Relaxed structures from a DFT study of Mn on Mo's site beside a vacancy of Se in free-standing monolayer 2H-MoSe2

They can include metastable forms and reference structures, such as a clean host or a free molecule. Learned potentials proposed many of the starting structures, and made any amorphous part.

A slab (MnMo35Se71, net moment 1 μB), relaxed in rev-vdW-DF2:
107
Lattice="19.8217 0 0 -9.9108 17.1661 0 0 0 19" pbc="T T F"
Se 0 1.793 7.799
Se 3.293 1.933 7.796
Se 6.605 1.916 7.848
Se 13.217 1.916 7.849
Se 16.529 1.934 7.795
Se -1.658 4.741 7.793
Se 1.658 4.741 7.793
Se 0 7.626 7.837
Se -6.606 13.347 7.831
Se 6.607 13.348 7.831
Se 9.911 13.338 7.821
Se -3.304 13.35 7.849
Se 3.305 13.351 7.849
Se -8.292 16.216 7.784
Se -4.957 16.216 7.823
Se 4.957 16.216 7.823
Se 8.292 16.217 7.785
Se 9.911 1.914 7.866
Se 4.957 4.77 7.852
Se 8.259 4.77 7.871
Se 11.563 4.77 7.871
Se 14.864 4.77 7.852
Se -3.306 7.617 7.853
Se 3.306 7.617 7.853
Se 6.608 7.627 7.867
Se 9.911 7.627 7.874
Se 13.213 7.627 7.867
Se -4.958 10.485 7.861
Se -1.654 10.488 7.852
Se 1.654 10.488 7.852
Se 4.958 10.485 7.861
Se 8.258 10.484 7.86
Se 11.563 10.484 7.86
Se 0 13.352 7.853
Se -1.652 16.218 7.852
Se 1.652 16.218 7.852
Mn 9.911 17.108 9.32
Mo -1.571 2.84 9.424
Mo 1.571 2.84 9.424
Mo 3.275 0.031 9.456
Mo 6.592 0.006 9.513
Mo 9.911 0.002 9.529
Mo 13.23 0.006 9.513
Mo 16.547 0.031 9.456
Mo 4.934 2.859 9.509
Mo 8.25 2.859 9.537
Mo 11.572 2.859 9.537
Mo 14.888 2.859 9.51
Mo -3.281 5.694 9.513
Mo 0 5.679 9.475
Mo 3.281 5.693 9.513
Mo 6.599 5.72 9.538
Mo 9.911 5.72 9.546
Mo 13.222 5.72 9.538
Mo -4.951 8.574 9.534
Mo -1.651 8.571 9.517
Mo 1.651 8.571 9.517
Mo 4.951 8.575 9.534
Mo 8.257 8.584 9.542
Mo 11.565 8.584 9.542
Mo -3.305 11.445 9.525
Mo 0 11.441 9.523
Mo 3.305 11.445 9.525
Mo -6.613 11.455 9.526
Mo 6.613 11.455 9.526
Mo 9.911 11.452 9.522
Mo -8.27 14.326 9.478
Mo -4.97 14.314 9.507
Mo -1.656 14.309 9.522
Mo 1.656 14.309 9.522
Mo 4.97 14.315 9.507
Mo 8.271 14.327 9.478
Se -8.383 16.348 11.041
Se 8.385 16.35 11.04
Se 3.193 1.917 11.138
Se 16.628 1.917 11.138
Se 6.576 1.903 11.195
Se 9.911 1.905 11.205
Se 13.246 1.903 11.195
Se -1.588 4.68 11.159
Se 1.588 4.68 11.159
Se 4.93 4.753 11.194
Se 8.25 4.763 11.213
Se 11.571 4.763 11.213
Se 14.892 4.753 11.194
Se -3.286 7.6 11.192
Se 0 7.586 11.167
Se 3.286 7.6 11.192
Se 6.599 7.628 11.212
Se 9.911 7.632 11.216
Se 13.222 7.628 11.212
Se -4.957 10.495 11.198
Se -1.651 10.48 11.192
Se 1.651 10.48 11.192
Se 4.957 10.495 11.198
Se 8.261 10.506 11.203
Se 11.561 10.505 11.203
Se -6.633 13.39 11.179
Se -3.318 13.362 11.188
Se 0 13.353 11.192
Se 3.318 13.362 11.188
Se 6.633 13.391 11.179
Se 9.911 13.39 11.17
Se -5.005 16.236 11.161
Se -1.667 16.217 11.192
Se 1.667 16.217 11.192
Se 5.006 16.236 11.161

A slab (MnMo80Se161, net moment 1 μB), relaxed in r2SCAN+rVV10:
242
Lattice="29.733 0 0 -14.8665 25.7495 0 0 0 19" pbc="T T F"
Se 0.008 1.808 7.832
Se 3.315 1.933 7.79
Se 26.433 1.927 7.794
Se -1.657 4.774 7.782
Se 1.668 4.771 7.786
Se -11.551 21.923 7.839
Se 11.54 21.911 7.835
Se 14.866 21.914 7.827
Se -13.218 24.781 7.77
Se -9.897 24.796 7.827
Se 9.891 24.79 7.831
Se 13.194 24.764 7.759
Se 6.616 1.918 7.86
Se 9.916 1.913 7.9
Se 13.217 1.911 7.916
Se 16.518 1.911 7.917
Se 19.82 1.912 7.901
Se 23.121 1.915 7.864
Se 4.965 4.78 7.862
Se 8.265 4.775 7.896
Se 11.566 4.772 7.916
Se 14.868 4.771 7.924
Se 18.17 4.771 7.918
Se 21.472 4.771 7.898
Se 24.775 4.773 7.864
Se -3.307 7.63 7.869
Se 0.003 7.64 7.851
Se 3.311 7.632 7.869
Se 6.613 7.635 7.895
Se 9.915 7.632 7.916
Se 13.217 7.63 7.926
Se 16.519 7.63 7.927
Se 19.822 7.63 7.917
Se 23.124 7.631 7.896
Se -4.957 10.49 7.901
Se -1.654 10.497 7.884
Se 1.655 10.498 7.884
Se 4.958 10.492 7.901
Se 8.262 10.491 7.914
Se 11.565 10.489 7.924
Se 14.868 10.488 7.928
Se 18.171 10.488 7.925
Se 21.473 10.49 7.915
Se 6.608 13.35 7.912
Se 9.912 13.347 7.917
Se 13.216 13.346 7.92
Se 16.519 13.346 7.92
Se 19.822 13.348 7.918
Se -6.608 13.35 7.913
Se -3.305 13.354 7.905
Se 0 13.357 7.901
Se 3.305 13.354 7.905
Se -8.259 16.21 7.91
Se -4.956 16.213 7.911
Se -1.653 16.215 7.91
Se 1.651 16.215 7.91
Se 4.954 16.211 7.91
Se 8.257 16.207 7.908
Se 11.561 16.204 7.905
Se 14.867 16.204 7.904
Se 18.172 16.206 7.906
Se -9.909 19.068 7.89
Se -6.605 19.072 7.901
Se -3.303 19.075 7.909
Se -0.001 19.075 7.912
Se 3.3 19.073 7.909
Se 6.601 19.069 7.899
Se 9.904 19.062 7.887
Se 13.211 19.059 7.876
Se 16.522 19.062 7.877
Se -8.252 21.932 7.876
Se -4.951 21.935 7.898
Se -1.651 21.937 7.91
Se 1.649 21.936 7.91
Se 4.948 21.934 7.898
Se 8.245 21.927 7.873
Se -6.599 24.799 7.879
Se -3.3 24.799 7.905
Se 0 24.799 7.914
Se 3.299 24.798 7.906
Se 6.597 24.798 7.881
Mn 14.839 25.611 9.297
Mo 3.299 0.038 9.439
Mo 26.438 0.015 9.445
Mo -1.594 2.883 9.399
Mo 1.608 2.881 9.395
Mo 6.593 0.007 9.512
Mo 23.137 0.005 9.515
Mo 4.94 2.864 9.498
Mo 8.247 2.861 9.544
Mo 21.489 2.858 9.547
Mo 24.801 2.857 9.5
Mo -3.279 5.7 9.505
Mo 0.005 5.688 9.466
Mo 3.282 5.704 9.507
Mo 6.599 5.723 9.543
Mo 23.139 5.717 9.544
Mo -4.946 8.572 9.547
Mo -1.649 8.573 9.522
Mo 1.653 8.575 9.522
Mo 4.949 8.574 9.547
Mo 0.001 11.438 9.546
Mo -11.569 20.041 9.529
Mo -8.265 20.035 9.545
Mo 8.261 20.03 9.543
Mo 11.564 20.033 9.526
Mo 14.865 20.034 9.517
Mo -13.213 22.901 9.465
Mo -9.925 22.901 9.506
Mo -6.614 22.896 9.54
Mo 6.611 22.892 9.54
Mo 9.917 22.892 9.504
Mo 13.201 22.888 9.461
Mo 9.904 0.003 9.552
Mo 13.212 0.002 9.569
Mo 16.52 0.001 9.57
Mo 19.828 0.002 9.554
Mo 11.559 2.862 9.569
Mo 14.867 2.861 9.577
Mo 18.177 2.861 9.57
Mo 9.907 5.721 9.568
Mo 13.214 5.721 9.581
Mo 16.522 5.721 9.581
Mo 19.83 5.719 9.569
Mo 8.255 8.581 9.567
Mo 11.562 8.582 9.58
Mo 14.868 8.582 9.585
Mo 18.175 8.581 9.581
Mo 21.481 8.579 9.568
Mo -6.603 11.44 9.567
Mo -3.3 11.439 9.554
Mo 3.301 11.44 9.554
Mo 6.605 11.441 9.567
Mo 9.91 11.443 9.577
Mo 13.215 11.444 9.582
Mo 16.52 11.444 9.582
Mo 19.825 11.443 9.577
Mo -8.259 14.306 9.571
Mo -4.955 14.304 9.567
Mo -1.652 14.304 9.563
Mo 1.651 14.304 9.563
Mo 4.955 14.304 9.566
Mo 8.258 14.304 9.57
Mo 11.563 14.306 9.572
Mo 14.867 14.306 9.573
Mo 18.171 14.307 9.573
Mo -9.914 17.171 9.559
Mo -6.61 17.17 9.564
Mo -3.305 17.168 9.567
Mo -0.001 17.167 9.568
Mo 3.303 17.167 9.567
Mo 6.608 17.167 9.563
Mo 9.912 17.167 9.558
Mo 13.214 17.17 9.553
Mo 16.518 17.171 9.554
Mo -4.96 20.032 9.56
Mo -1.654 20.03 9.568
Mo 1.652 20.029 9.568
Mo 4.957 20.029 9.559
Mo -3.308 22.892 9.562
Mo -0.001 22.891 9.569
Mo 3.305 22.891 9.562
Se -13.32 24.922 11.02
Se 13.296 24.887 11.03
Se 3.198 1.928 11.104
Se 26.547 1.91 11.103
Se -1.586 4.694 11.136
Se 1.594 4.694 11.136
Se 14.864 21.978 11.136
Se -9.962 24.825 11.143
Se 9.954 24.813 11.144
Se 6.568 1.906 11.178
Se 9.891 1.907 11.212
Se 13.209 1.907 11.229
Se 16.525 1.906 11.229
Se 19.844 1.906 11.213
Se 23.17 1.904 11.18
Se 24.815 4.747 11.173
Se 4.926 4.752 11.172
Se 8.239 4.762 11.209
Se 11.554 4.765 11.23
Se 14.868 4.766 11.237
Se 18.182 4.764 11.231
Se 21.498 4.759 11.21
Se -3.279 7.593 11.181
Se 0.003 7.584 11.152
Se 3.284 7.596 11.182
Se 6.591 7.619 11.211
Se 9.901 7.624 11.229
Se 13.212 7.627 11.24
Se 16.524 7.627 11.24
Se 19.835 7.623 11.23
Se 23.146 7.615 11.211
Se -4.943 10.475 11.212
Se -1.645 10.467 11.197
Se 1.647 10.468 11.198
Se 4.945 10.476 11.212
Se 8.252 10.486 11.228
Se 11.559 10.49 11.237
Se 14.868 10.491 11.241
Se 18.176 10.49 11.238
Se 21.484 10.485 11.228
Se -6.604 13.348 11.226
Se -3.3 13.343 11.218
Se 0 13.339 11.214
Se 3.3 13.343 11.218
Se 6.604 13.348 11.225
Se 9.909 13.354 11.23
Se 13.215 13.357 11.233
Se 16.519 13.357 11.233
Se 19.824 13.354 11.231
Se -8.263 16.221 11.222
Se -4.958 16.214 11.223
Se -1.653 16.21 11.223
Se 1.651 16.21 11.223
Se 4.956 16.213 11.222
Se 8.261 16.218 11.221
Se 11.565 16.223 11.218
Se 14.866 16.226 11.217
Se 18.167 16.225 11.22
Se -9.925 19.095 11.201
Se -6.619 19.086 11.213
Se -3.31 19.078 11.222
Se -0.001 19.075 11.225
Se 3.308 19.077 11.221
Se 6.615 19.082 11.212
Se 9.92 19.089 11.199
Se 13.219 19.096 11.189
Se 16.511 19.099 11.191
Se -4.971 21.944 11.211
Se -1.658 21.939 11.223
Se 1.655 21.938 11.223
Se 4.968 21.942 11.211
Se 8.279 21.95 11.186
Se -11.59 21.978 11.162
Se -8.285 21.957 11.186
Se 11.58 21.966 11.161
Se -6.637 24.807 11.191
Se -3.317 24.799 11.218
Se -0.001 24.797 11.226
Se 3.315 24.798 11.219
Se 6.634 24.803 11.193

A slab (MnMo35Se71, charge -1, net moment 2 μB), relaxed in rev-vdW-DF2:
107
Lattice="19.8217 0 0 -9.9108 17.1661 0 0 0 19" pbc="T T F"
Se -0.001 1.752 7.835
Se 3.316 1.928 7.784
Se 6.612 1.916 7.848
Se 16.504 1.928 7.787
Se -1.655 4.734 7.805
Se 1.654 4.735 7.804
Se 0 7.617 7.847
Se -6.595 13.346 7.835
Se 6.595 13.347 7.836
Se 9.91 13.359 7.837
Se -8.259 16.206 7.782
Se -4.94 16.208 7.817
Se 4.939 16.208 7.82
Se 8.258 16.207 7.784
Se 9.911 1.913 7.865
Se 13.209 1.916 7.85
Se 4.959 4.775 7.852
Se 8.26 4.775 7.872
Se 11.562 4.775 7.874
Se 14.862 4.775 7.854
Se -3.303 7.616 7.86
Se 3.302 7.617 7.858
Se 6.607 7.634 7.872
Se 9.911 7.635 7.879
Se 13.214 7.633 7.873
Se -4.954 10.484 7.868
Se -1.652 10.482 7.859
Se 1.651 10.482 7.859
Se 4.954 10.485 7.868
Se 8.258 10.495 7.868
Se 11.563 10.495 7.868
Se -3.297 13.344 7.853
Se 0 13.344 7.857
Se 3.297 13.344 7.854
Se -1.646 16.211 7.851
Se 1.646 16.212 7.852
Mn 9.911 17.036 9.33
Mo -1.61 2.816 9.419
Mo 1.609 2.816 9.417
Mo 3.319 0.044 9.454
Mo 6.603 -0.001 9.511
Mo 9.91 -0.001 9.529
Mo 13.218 0 9.513
Mo 16.502 0.044 9.456
Mo 4.942 2.863 9.506
Mo 8.254 2.861 9.535
Mo 11.567 2.861 9.537
Mo 14.878 2.863 9.509
Mo -3.283 5.694 9.517
Mo 0 5.677 9.489
Mo 3.282 5.694 9.515
Mo 6.601 5.724 9.539
Mo 9.91 5.725 9.548
Mo 13.22 5.725 9.541
Mo -4.947 8.575 9.54
Mo -1.649 8.568 9.526
Mo 1.648 8.568 9.525
Mo 4.947 8.575 9.539
Mo 8.256 8.592 9.546
Mo 11.565 8.592 9.547
Mo -3.3 11.441 9.532
Mo 0 11.437 9.53
Mo 3.299 11.441 9.532
Mo -6.606 11.457 9.532
Mo 6.605 11.457 9.533
Mo 9.91 11.464 9.529
Mo -8.245 14.332 9.484
Mo -4.956 14.311 9.509
Mo -1.651 14.304 9.525
Mo 1.651 14.304 9.526
Mo 4.956 14.311 9.512
Mo 8.245 14.332 9.485
Se -8.35 16.348 11.048
Se 8.352 16.349 11.048
Se 3.218 1.913 11.147
Se 16.603 1.913 11.149
Se 6.581 1.903 11.19
Se 9.91 1.904 11.204
Se 13.239 1.903 11.192
Se -1.596 4.661 11.158
Se 1.596 4.661 11.157
Se 4.932 4.754 11.192
Se 8.25 4.765 11.212
Se 11.57 4.765 11.213
Se 14.888 4.755 11.195
Se -3.285 7.596 11.199
Se 0 7.58 11.178
Se 3.284 7.595 11.198
Se 6.599 7.63 11.214
Se 9.91 7.637 11.218
Se 13.222 7.631 11.215
Se -4.953 10.494 11.205
Se -1.65 10.476 11.201
Se 1.649 10.476 11.2
Se 4.953 10.494 11.205
Se 8.26 10.515 11.208
Se 11.561 10.515 11.207
Se -0.001 13.349 11.198
Se -6.62 13.392 11.186
Se -3.311 13.359 11.193
Se 3.309 13.359 11.194
Se 6.62 13.392 11.187
Se 9.911 13.413 11.168
Se -4.988 16.233 11.163
Se -1.663 16.215 11.194
Se 1.661 16.215 11.195
Se 4.988 16.233 11.166

A slab (MnMo80Se161, charge -1, net moment 2 μB), relaxed in r2SCAN+rVV10:
242
Lattice="29.733 0 0 -14.8665 25.7495 0 0 0 19" pbc="T T F"
Se 3.319 1.93 7.787
Se 26.413 1.93 7.789
Se -1.659 4.758 7.802
Se 1.658 4.758 7.8
Se -11.533 21.916 7.837
Se 11.533 21.916 7.838
Se 14.866 21.935 7.841
Se -13.18 24.764 7.764
Se -9.881 24.789 7.823
Se 9.88 24.79 7.826
Se 13.179 24.764 7.765
Se -0.001 1.758 7.869
Se 6.617 1.915 7.861
Se 9.916 1.91 7.896
Se 13.217 1.91 7.911
Se 16.517 1.91 7.912
Se 19.817 1.91 7.898
Se 23.116 1.915 7.863
Se 4.96 4.78 7.863
Se 8.262 4.774 7.895
Se 11.564 4.772 7.913
Se 14.867 4.771 7.919
Se 18.169 4.772 7.913
Se 21.471 4.773 7.896
Se 24.773 4.779 7.866
Se -3.304 7.628 7.875
Se 0 7.634 7.859
Se 3.303 7.628 7.874
Se 6.607 7.635 7.897
Se 9.911 7.633 7.914
Se 13.215 7.632 7.922
Se 16.518 7.632 7.923
Se 19.822 7.632 7.915
Se 23.125 7.634 7.898
Se -4.954 10.49 7.904
Se -1.653 10.495 7.89
Se 1.652 10.495 7.89
Se 4.954 10.49 7.904
Se 8.258 10.492 7.915
Se 11.562 10.492 7.922
Se 14.866 10.492 7.925
Se 18.17 10.492 7.922
Se 21.474 10.492 7.915
Se -6.605 13.35 7.914
Se 6.605 13.35 7.914
Se -3.303 13.352 7.908
Se 0 13.354 7.905
Se 3.303 13.352 7.908
Se 9.91 13.352 7.918
Se 13.214 13.353 7.92
Se 16.519 13.352 7.92
Se 19.823 13.351 7.918
Se -8.255 16.209 7.91
Se -4.952 16.21 7.911
Se -1.651 16.211 7.911
Se 1.651 16.212 7.911
Se 4.952 16.21 7.911
Se 8.255 16.209 7.91
Se 11.56 16.211 7.908
Se 14.866 16.213 7.907
Se 18.172 16.211 7.907
Se -9.902 19.066 7.89
Se -6.598 19.068 7.9
Se -3.299 19.07 7.908
Se 0 19.071 7.911
Se 3.299 19.07 7.908
Se 6.598 19.068 7.901
Se 9.901 19.066 7.891
Se 13.21 19.072 7.881
Se 16.522 19.072 7.881
Se -8.24 21.926 7.874
Se -4.944 21.93 7.895
Se -1.648 21.932 7.907
Se 1.648 21.932 7.907
Se 4.944 21.93 7.897
Se 8.24 21.927 7.875
Se -6.59 24.794 7.876
Se -3.296 24.795 7.901
Se 0 24.796 7.909
Se 3.296 24.795 7.902
Se 6.59 24.795 7.878
Mn 14.867 25.532 9.305
Mo 3.332 0.042 9.439
Mo 26.401 0.042 9.441
Mo -1.617 2.855 9.402
Mo 1.616 2.855 9.401
Mo 6.606 -0.001 9.51
Mo 9.911 0 9.548
Mo 23.127 -0.001 9.512
Mo 4.941 2.864 9.496
Mo 8.251 2.859 9.541
Mo 21.482 2.859 9.543
Mo 24.792 2.864 9.499
Mo -3.281 5.702 9.512
Mo 0 5.689 9.477
Mo 3.281 5.702 9.51
Mo 6.598 5.721 9.542
Mo 23.135 5.721 9.544
Mo -1.649 8.573 9.53
Mo 1.649 8.573 9.529
Mo 4.945 8.573 9.549
Mo -11.559 20.039 9.53
Mo -8.254 20.03 9.545
Mo 8.254 20.03 9.546
Mo 11.559 20.039 9.531
Mo 14.866 20.044 9.52
Mo -13.18 22.9 9.466
Mo -9.908 22.893 9.505
Mo -6.603 22.891 9.538
Mo 6.603 22.891 9.54
Mo 9.908 22.893 9.507
Mo 13.18 22.9 9.467
Mo 13.215 0 9.565
Mo 16.518 0 9.565
Mo 19.822 0 9.55
Mo 11.56 2.861 9.564
Mo 14.866 2.861 9.571
Mo 18.173 2.861 9.565
Mo 9.905 5.721 9.564
Mo 13.213 5.722 9.575
Mo 16.52 5.722 9.576
Mo 19.827 5.721 9.566
Mo -4.945 8.573 9.55
Mo 8.252 8.582 9.566
Mo 11.56 8.584 9.577
Mo 14.866 8.584 9.581
Mo 18.173 8.584 9.577
Mo 21.48 8.582 9.567
Mo -6.602 11.441 9.569
Mo -3.299 11.439 9.558
Mo 0 11.439 9.552
Mo 3.299 11.439 9.558
Mo 6.602 11.441 9.568
Mo 9.908 11.445 9.576
Mo 13.213 11.447 9.579
Mo 16.519 11.447 9.58
Mo 19.825 11.445 9.576
Mo -8.256 14.306 9.571
Mo -4.952 14.303 9.569
Mo -1.651 14.303 9.565
Mo 1.651 14.303 9.565
Mo 4.952 14.303 9.569
Mo 8.256 14.306 9.572
Mo 11.562 14.311 9.572
Mo 14.866 14.312 9.572
Mo 18.171 14.311 9.572
Mo -9.909 17.17 9.56
Mo -6.604 17.167 9.564
Mo -3.302 17.165 9.567
Mo 0 17.165 9.568
Mo 3.302 17.165 9.568
Mo 6.604 17.167 9.565
Mo 9.908 17.17 9.561
Mo 13.213 17.178 9.555
Mo 16.519 17.178 9.555
Mo -4.953 20.027 9.559
Mo -1.651 20.027 9.566
Mo 1.651 20.027 9.566
Mo 4.952 20.027 9.559
Mo -3.301 22.888 9.559
Mo 0 22.888 9.566
Mo 3.301 22.888 9.56
Se -13.283 24.904 11.026
Se 13.284 24.904 11.027
Se 3.21 1.917 11.111
Se 26.523 1.917 11.113
Se -1.593 4.679 11.139
Se 1.593 4.678 11.138
Se 14.867 22 11.13
Se -9.944 24.818 11.143
Se 9.944 24.818 11.145
Se 6.571 1.902 11.173
Se 9.894 1.905 11.207
Se 13.209 1.906 11.223
Se 16.523 1.906 11.224
Se 19.839 1.905 11.209
Se 23.161 1.903 11.176
Se 4.924 4.75 11.173
Se 8.238 4.759 11.206
Se 11.553 4.764 11.224
Se 14.866 4.766 11.231
Se 18.179 4.765 11.225
Se 21.494 4.76 11.208
Se 24.809 4.75 11.175
Se -3.28 7.592 11.188
Se 0 7.58 11.162
Se 3.28 7.591 11.186
Se 6.589 7.617 11.21
Se 9.9 7.624 11.226
Se 13.211 7.628 11.234
Se 16.522 7.628 11.234
Se 19.833 7.624 11.227
Se 23.143 7.617 11.212
Se -4.943 10.475 11.215
Se -1.646 10.467 11.203
Se 1.646 10.467 11.203
Se 4.943 10.474 11.215
Se 8.25 10.486 11.227
Se 11.558 10.492 11.234
Se 14.866 10.494 11.236
Se 18.174 10.492 11.234
Se 21.483 10.486 11.227
Se -6.602 13.348 11.226
Se -3.299 13.342 11.221
Se 0 13.339 11.217
Se 3.299 13.342 11.221
Se 6.602 13.348 11.226
Se 9.908 13.356 11.23
Se 13.214 13.361 11.231
Se 16.519 13.361 11.231
Se 19.824 13.357 11.23
Se -8.259 16.22 11.222
Se -4.955 16.213 11.224
Se -1.651 16.209 11.224
Se 1.651 16.209 11.224
Se 4.954 16.213 11.224
Se 8.259 16.22 11.223
Se 11.565 16.229 11.22
Se 14.866 16.233 11.217
Se 18.168 16.229 11.219
Se -9.916 19.093 11.201
Se -6.611 19.082 11.213
Se -3.306 19.076 11.221
Se 0 19.073 11.224
Se 3.305 19.076 11.222
Se 6.611 19.082 11.214
Se 9.916 19.093 11.202
Se 13.22 19.107 11.192
Se 16.513 19.107 11.191
Se -4.963 21.941 11.209
Se -1.654 21.936 11.221
Se 1.654 21.936 11.221
Se 4.962 21.941 11.21
Se -11.571 21.973 11.166
Se -8.271 21.952 11.185
Se 8.271 21.952 11.187
Se 11.571 21.973 11.168
Se -6.627 24.803 11.189
Se -3.312 24.797 11.214
Se 0 24.796 11.222
Se 3.311 24.797 11.215
Se 6.626 24.802 11.191

A slab (MnMo35Se71, charge -2, net moment 3 μB), relaxed in rev-vdW-DF2:
107
Lattice="19.8217 0 0 -9.9108 17.1661 0 0 0 19" pbc="T T F"
Se 0 1.841 7.773
Se 3.31 1.926 7.783
Se 16.513 1.925 7.784
Se -1.66 4.773 7.785
Se 1.661 4.771 7.786
Se 0 7.642 7.84
Se -6.596 13.341 7.837
Se 6.595 13.34 7.837
Se -8.305 16.2 7.822
Se -4.961 16.207 7.83
Se 4.96 16.207 7.83
Se 8.303 16.198 7.821
Se 6.606 1.911 7.858
Se 9.911 1.91 7.876
Se 13.216 1.911 7.859
Se 4.957 4.775 7.855
Se 8.259 4.769 7.884
Se 11.563 4.769 7.884
Se 14.865 4.775 7.856
Se -3.303 7.632 7.857
Se 3.303 7.632 7.857
Se 6.605 7.631 7.882
Se 9.911 7.63 7.892
Se 13.217 7.63 7.882
Se -4.953 10.487 7.875
Se -1.652 10.495 7.862
Se 1.652 10.495 7.862
Se 4.953 10.487 7.875
Se 8.254 10.486 7.883
Se 11.567 10.486 7.883
Se -3.301 13.349 7.864
Se 3.3 13.349 7.864
Se 9.911 13.329 7.85
Se 0 13.353 7.864
Se -1.652 16.214 7.862
Se 1.652 16.213 7.862
Mn -0.002 0.05 9.36
Mo -1.6 2.855 9.392
Mo 1.602 2.853 9.393
Mo 3.299 0.044 9.462
Mo 16.522 0.041 9.463
Mo 4.931 2.863 9.508
Mo 8.251 2.855 9.545
Mo 11.571 2.855 9.545
Mo 14.891 2.862 9.508
Mo -3.282 5.711 9.51
Mo 0 5.702 9.473
Mo 3.282 5.711 9.51
Mo 6.597 5.72 9.546
Mo 13.225 5.719 9.546
Mo -4.943 8.577 9.546
Mo -1.648 8.581 9.525
Mo 1.648 8.581 9.525
Mo 4.942 8.577 9.546
Mo -3.298 11.444 9.539
Mo 0 11.445 9.535
Mo 3.298 11.444 9.539
Mo 9.911 11.443 9.545
Mo -6.595 11.457 9.544
Mo 6.595 11.456 9.544
Mo -4.964 14.308 9.52
Mo -1.652 14.307 9.534
Mo 1.651 14.307 9.534
Mo 4.963 14.308 9.521
Mo 8.248 14.266 9.502
Mo 11.573 14.267 9.503
Mo -3.318 17.162 9.52
Mo 0 17.164 9.539
Mo 3.318 17.162 9.521
Mo 9.911 5.719 9.558
Mo 8.253 8.582 9.557
Mo 11.569 8.582 9.557
Se -8.382 16.332 11.044
Se 8.38 16.33 11.044
Se 3.186 1.919 11.139
Se 16.637 1.918 11.138
Se -1.589 4.678 11.145
Se 1.59 4.678 11.145
Se 6.567 1.901 11.195
Se 9.911 1.902 11.213
Se 13.255 1.901 11.195
Se 4.921 4.754 11.193
Se 8.247 4.76 11.22
Se 11.575 4.76 11.22
Se 14.901 4.754 11.193
Se -3.278 7.602 11.201
Se 0 7.59 11.174
Se 3.278 7.602 11.201
Se 6.593 7.625 11.221
Se 9.911 7.631 11.227
Se 13.229 7.625 11.221
Se -4.947 10.492 11.214
Se -1.647 10.482 11.205
Se 1.647 10.482 11.205
Se 4.947 10.492 11.214
Se 8.252 10.502 11.218
Se 11.57 10.502 11.218
Se -6.613 13.38 11.21
Se -3.312 13.362 11.2
Se 0 13.354 11.206
Se 3.312 13.362 11.201
Se 6.613 13.38 11.21
Se 9.911 13.377 11.191
Se -5.009 16.235 11.17
Se -1.668 16.217 11.201
Se 1.668 16.217 11.201
Se 5.009 16.235 11.17
